Relaxed point defects in SnS (Cmcm)

Each is one defect in a periodic cell, named by the atoms that it adds and removes. Nearby atoms may have rearranged, and its site needn't be the most stable one. Unless it was free, the lattice is the bulk crystal's, which may come from another functional.

One interstitial Fe atom (FeS24Sn24, charge +2, atomic moments summing to 3.7 μB), loosely relaxed in r2SCAN+rVV10:
49
Lattice="0 -11.5658 0 -6.093 -5.7829 8.126 -6.093 -5.7829 -8.126" pbc="T T T"
Sn -6.404 -15.969 -7.019
S -6.029 -13.382 -7.025
Sn -4.191 -13.097 -5.173
S -8.205 -15.527 -5.054
Sn -5.838 -7.21 -5.07
S -4.021 -4.021 -5.072
Sn -7.976 -12.962 -5.026
S -6.056 -9.775 -5.02
S -8.088 -19.18 -3.069
S -6.012 -13.365 -3.142
Sn -8.41 -10.178 -3.091
S -3.941 -7.654 -3.054
Sn -6.398 -15.939 -3.05
Sn -4.338 -10.167 -3.011
S -10.28 -21.301 -1.085
S -8.178 -15.487 -1.109
S -6.063 -9.788 -1.089
Sn -1.881 -7.149 -1.068
Sn -9.892 -18.716 -1.05
Sn -5.96 -7.212 -0.994
S -4.104 -3.949 -1.013
Sn -3.898 -12.962 -0.875
Sn -7.927 -12.935 -0.919
S -2.044 -9.688 -0.844
S -8.107 -19.192 0.83
Sn -6.317 -15.944 0.895
Sn -10.413 -15.962 0.983
S -10.135 -13.396 0.958
S -6.102 -13.391 1.004
Sn -4.319 -10.156 1.049
Sn -2.358 -4.394 1.029
S -2.008 -13.407 1.089
Sn -8.332 -10.146 1.07
S -4.137 -7.575 1.085
S -8.22 -15.535 2.731
S -6.24 -9.698 3.037
Sn -5.868 -7.174 3.026
S -4.174 -15.522 3.086
Sn -7.944 -12.974 3.114
Sn -3.8 -12.964 3.073
Fe -8.173 -17.372 4.013
S -4.141 -7.552 5.005
S -6.171 -13.372 5.071
Sn -8.366 -10.153 5.083
Sn -4.37 -10.123 5.12
S -8.089 -19.156 5.363
Sn -6.194 -15.869 5.359
S -6.161 -9.721 7.132
Sn -5.915 -7.173 7.164

One interstitial Fe atom (FeS24Sn24, charge +4), loosely relaxed in r2SCAN+rVV10:
49
Lattice="0 -11.5658 0 -6.093 -5.7829 8.126 -6.093 -5.7829 -8.126" pbc="T T T"
Sn -6.265 -15.924 -7.003
S -6.042 -13.361 -7.001
Sn -5.751 -7.205 -5.066
S -4.054 -3.926 -5.125
S -8.156 -15.526 -4.97
Sn -7.876 -12.934 -5.033
S -6.117 -9.787 -5.024
Sn -4.615 -10.524 -3.082
S -8.124 -19.105 -3.008
Sn -6.342 -15.904 -3.032
S -6.044 -13.235 -3.028
Sn -8.345 -10.093 -3.029
Fe -2.314 -9.259 -3.008
S -3.811 -7.624 -3.025
S -10.286 -21.273 -1.086
Sn -7.861 -12.92 -1.067
S -6.079 -9.808 -1.073
Sn -5.653 -7.25 -1.084
Sn -9.904 -18.684 -1.023
S -8.124 -15.502 -1.039
Sn -3.699 -12.958 -1
S -4.057 -3.94 -0.955
S -2.149 -9.744 -0.829
Sn -1.793 -7.137 -0.789
S -8.149 -19.134 0.887
Sn -6.203 -15.908 0.879
S -10.213 -13.31 0.946
S -6.052 -13.336 0.926
Sn -4.227 -10.213 0.95
Sn -2.18 -4.369 0.908
Sn -10.338 -15.896 1.03
Sn -8.327 -10.134 1.126
S -4.077 -7.635 1.054
S -2.025 -13.374 1.158
Sn -7.856 -12.876 2.771
S -8.291 -15.381 2.942
Sn -9.812 -18.735 2.993
S -6.225 -9.748 3.039
Sn -5.842 -7.202 3.04
Sn -3.765 -12.924 3.072
S -4.154 -3.95 3.155
S -6.591 -13.545 5.003
Sn -4.342 -10.119 5.043
S -8.11 -19.147 5.073
Sn -5.864 -16.062 5.068
Sn -8.266 -10.159 5.059
S -4.101 -7.555 5.074
S -6.245 -9.726 7.149
Sn -5.905 -7.171 7.073

One interstitial Fe atom (FeS24Sn24, atomic moments summing to 2.1 μB), relaxed in r2SCAN+rVV10:
49
Lattice="0 -11.5658 0 -6.093 -5.7829 8.126 -6.093 -5.7829 -8.126" pbc="T T T"
S -6.024 -13.406 -7.066
Sn -6.395 -15.978 -6.983
Sn -7.824 -12.944 -5.052
Sn -5.781 -7.264 -5.079
S -4.023 -3.851 -5.08
S -8.165 -15.5 -5.023
S -6.027 -9.828 -5.028
S -8.101 -19.211 -3.108
Sn -8.481 -10.2 -3.081
Sn -6.35 -15.935 -3.045
S -6.03 -13.371 -3.032
Sn -4.277 -10.319 -3.027
S -3.918 -7.765 -3.042
Sn -9.871 -18.726 -1.154
S -8.175 -15.537 -1.104
S -10.247 -9.728 -1.057
Sn -7.852 -12.979 -1.038
Sn -3.861 -12.99 -0.968
S -6.118 -9.742 -1.046
Sn -5.756 -7.191 -1.041
Sn -1.785 -7.102 -1.032
S -4.08 -3.992 -0.998
S -2.074 -9.652 -0.755
S -8.118 -19.251 0.769
Sn -10.355 -15.918 1.013
Sn -6.318 -15.938 0.955
S -6.11 -13.366 0.998
S -10.147 -13.348 0.989
Sn -8.406 -10.24 0.978
Sn -4.433 -10.165 1.032
Sn -2.338 -4.37 1.031
S -2 -13.378 1.097
S -4.076 -7.612 1.053
Sn -9.889 -18.706 2.665
S -8.242 -15.559 2.738
Sn -3.813 -12.981 3.036
Sn -5.918 -7.037 3.008
S -4.157 -3.976 3.025
Sn -7.922 -12.995 3.101
S -6.268 -9.592 3.053
Fe -8.157 -17.351 4.055
Sn -8.347 -10.136 4.997
S -4.159 -7.508 5.019
S -6.167 -13.523 5.07
Sn -4.393 -10.074 5.07
S -8.042 -19.141 5.372
Sn -6.442 -16.015 5.457
S -6.133 -9.782 7.124
Sn -5.921 -7.214 7.102

One interstitial Fe atom (FeS24Sn24, charge -2), loosely relaxed in r2SCAN+rVV10:
49
Lattice="0 -11.5658 0 -6.093 -5.7829 8.126 -6.093 -5.7829 -8.126" pbc="T T T"
Sn -6.491 -16.001 -7.248
S -6.153 -13.452 -7.247
S -8.156 -15.532 -5.107
Sn -7.865 -12.99 -5.11
S -6.174 -9.76 -5.132
Sn -5.774 -7.217 -5.079
S -4.101 -3.914 -5.043
Sn -6.349 -15.933 -3.053
Sn -4.369 -10.283 -3.058
Sn -8.455 -10.187 -3.053
Sn -2.34 -4.339 -3.052
S -8.103 -19.218 -3.047
S -6.147 -13.386 -3.05
S -4.002 -7.735 -3.05
S -2.134 -9.971 -1.155
Sn -9.983 -18.759 -1.079
S -10.249 -9.742 -1.061
Sn -1.707 -6.858 -1.063
S -8.156 -15.531 -0.982
Sn -7.864 -12.987 -0.981
Sn -3.733 -12.903 -1.005
S -6.177 -9.761 -0.96
Sn -5.779 -7.216 -1.018
S -4.097 -3.911 -1.049
S -1.975 -13.326 0.943
Sn -4.287 -10.177 0.947
S -3.97 -7.635 0.917
Sn -2.265 -4.365 0.941
S -8.067 -19.111 1.086
Sn -10.381 -15.963 1.078
S -10.066 -13.419 1.101
Sn -8.363 -10.145 1.086
Sn -6.485 -16 1.15
S -6.154 -13.45 1.152
Sn -9.828 -18.693 3.037
S -6.119 -9.758 3.045
Sn -5.786 -7.207 3.012
Sn -3.885 -12.981 3.112
Sn -7.787 -12.636 3.105
S -4.156 -3.962 3.096
S -8.231 -15.748 3.187
S -8.084 -19.122 5.076
Sn -6.246 -16.216 5.074
Fe -7.873 -14.273 5.08
S -5.944 -13.073 5.083
Sn -4.395 -10.202 5.072
S -4.012 -7.654 5.08
S -6.119 -9.759 7.115
Sn -5.791 -7.206 7.147

One interstitial Fe atom (FeS24Sn24, charge -1, atomic moments summing to 1.6 μB), relaxed in r2SCAN+rVV10:
49
Lattice="0 -11.5658 0 -6.093 -5.7829 8.126 -6.093 -5.7829 -8.126" pbc="T T T"
Sn -6.466 -15.979 -7.222
S -6.125 -13.424 -7.208
S -8.151 -15.528 -5.114
Sn -7.849 -12.98 -5.08
S -6.174 -9.757 -5.134
Sn -5.794 -7.204 -5.091
S -4.122 -3.919 -5.07
Sn -6.392 -15.964 -3.051
Sn -4.467 -10.288 -3.055
S -4.02 -7.737 -3.053
S -8.088 -19.214 -3.048
S -6.118 -13.411 -3.048
Sn -8.467 -10.188 -3.048
Sn -2.391 -4.322 -3.045
Sn -9.942 -18.765 -1.088
S -2.087 -9.975 -1.137
S -10.251 -9.747 -1.068
S -8.151 -15.531 -0.977
Sn -7.852 -12.985 -1.008
Sn -3.709 -12.916 -1.002
S -6.176 -9.758 -0.963
Sn -5.795 -7.205 -1.008
Sn -1.738 -6.838 -0.952
S -4.124 -3.92 -1.017
S -3.967 -7.661 0.919
Sn -10.39 -15.997 1.046
S -1.961 -13.323 0.973
Sn -4.311 -10.212 0.977
Sn -8.433 -10.105 1.024
Sn -2.331 -4.321 1
S -8.052 -19.11 1.059
Sn -6.466 -15.974 1.124
S -10.066 -13.441 1.102
S -6.121 -13.416 1.113
Sn -9.803 -18.698 3.029
Sn -7.815 -12.611 2.992
S -6.111 -9.775 3.048
Sn -5.765 -7.225 3.014
Sn -3.839 -12.984 3.116
S -4.153 -3.966 3.097
S -8.188 -15.757 3.167
S -8.079 -19.119 5.073
Sn -6.301 -16.319 5.082
Fe -7.828 -14.218 5.08
S -5.939 -12.997 5.08
Sn -4.383 -10.217 5.076
S -3.994 -7.654 5.08
S -6.114 -9.782 7.112
Sn -5.77 -7.232 7.144

One interstitial Fe atom (FeS24Sn24, charge +1, atomic moments summing to 2.9 μB), relaxed in r2SCAN+rVV10:
49
Lattice="0 -11.5658 0 -6.093 -5.7829 8.126 -6.093 -5.7829 -8.126" pbc="T T T"
Sn -6.401 -15.969 -6.983
S -5.989 -13.392 -7.041
Sn -5.798 -7.247 -5.107
S -4.028 -3.916 -5.079
S -8.182 -15.486 -5.035
Sn -7.81 -12.926 -5.026
S -6.038 -9.815 -5.014
S -8.098 -19.215 -3.097
S -6.015 -13.377 -3.055
Sn -8.474 -10.208 -3.111
Sn -6.385 -15.937 -3.049
Sn -4.321 -10.222 -3.015
S -3.926 -7.686 -3.041
S -10.292 -21.308 -1.091
Sn -9.878 -18.732 -1.149
S -8.194 -15.518 -1.102
S -6.075 -9.775 -1.08
Sn -5.808 -7.202 -1.051
Sn -7.827 -12.961 -1.05
Sn -1.787 -7.077 -1.042
S -4.09 -3.957 -0.99
Sn -3.841 -12.973 -0.924
S -2.055 -9.624 -0.774
S -8.127 -7.727 0.767
Sn -6.346 -15.948 0.913
Sn -10.382 -15.932 1
S -10.145 -13.378 0.98
S -6.098 -13.395 0.983
Sn -8.413 -10.273 1.024
Sn -4.38 -10.154 1.04
Sn -2.36 -4.391 1.04
S -1.987 -13.401 1.097
S -4.116 -7.581 1.073
Sn -9.931 -18.768 2.66
S -8.253 -15.531 2.764
Sn -3.8 -12.985 3.039
S -6.257 -9.665 3.036
Sn -5.867 -7.126 3.008
S -4.17 -3.977 3.046
Sn -7.915 -12.984 3.088
Fe -8.144 -17.35 4.059
Sn -8.365 -10.149 5.025
S -4.147 -7.535 5.004
S -6.161 -13.44 5.071
Sn -4.394 -10.102 5.098
S -8.026 -19.17 5.353
Sn -6.352 -15.938 5.455
S -6.137 -9.757 7.14
Sn -5.896 -7.205 7.113

One interstitial Fe atom (FeS24Sn24, charge +3, atomic moments summing to 1.2 μB), loosely relaxed in r2SCAN+rVV10:
49
Lattice="0 -11.5658 0 -6.093 -5.7829 8.126 -6.093 -5.7829 -8.126" pbc="T T T"
S -5.894 -13.322 -6.966
Sn -6.353 -15.905 -6.923
Sn -5.855 -7.275 -5.147
S -8.165 -15.461 -5.014
Sn -7.743 -12.892 -5
S -3.983 -3.887 -5.044
S -5.929 -9.869 -4.949
S -8.109 -19.233 -3.111
Sn -8.54 -10.237 -3.13
Sn -6.395 -15.945 -3.048
S -5.983 -13.375 -3.014
Sn -4.211 -10.157 -3.026
S -3.87 -7.627 -3.011
Sn -9.926 -18.787 -1.209
S -5.966 -9.819 -1.157
Sn -1.818 -6.978 -1.177
S -10.379 -21.372 -1.147
S -8.224 -15.513 -1.14
Sn -7.809 -12.94 -1.066
Sn -5.857 -7.228 -1.047
S -4.061 -3.948 -0.962
Sn -3.885 -12.961 -0.879
S -2.043 -9.522 -0.647
S -8.142 -7.825 0.648
Sn -6.311 -15.97 0.856
Sn -10.362 -15.955 0.962
S -10.176 -13.396 0.974
S -6.121 -13.415 0.959
Sn -4.33 -10.127 1.038
S -1.95 -13.41 1.141
Sn -8.405 -10.373 1.121
Sn -2.378 -4.42 1.06
S -4.215 -7.535 1.151
Sn -9.817 -18.762 2.559
S -8.21 -15.61 2.72
Sn -3.787 -12.983 3.042
S -6.31 -9.718 3.015
Sn -5.974 -7.184 3.013
S -4.196 -3.983 3.014
Sn -7.944 -13.043 3.076
Fe -8.147 -17.35 4.06
S -4.257 -7.472 4.947
S -6.204 -13.482 5.03
Sn -8.322 -10.092 5.024
Sn -4.354 -10.067 5.12
S -8.07 -19.093 5.394
Sn -6.471 -15.953 5.574
S -6.112 -9.733 7.138
Sn -5.921 -7.18 7.149
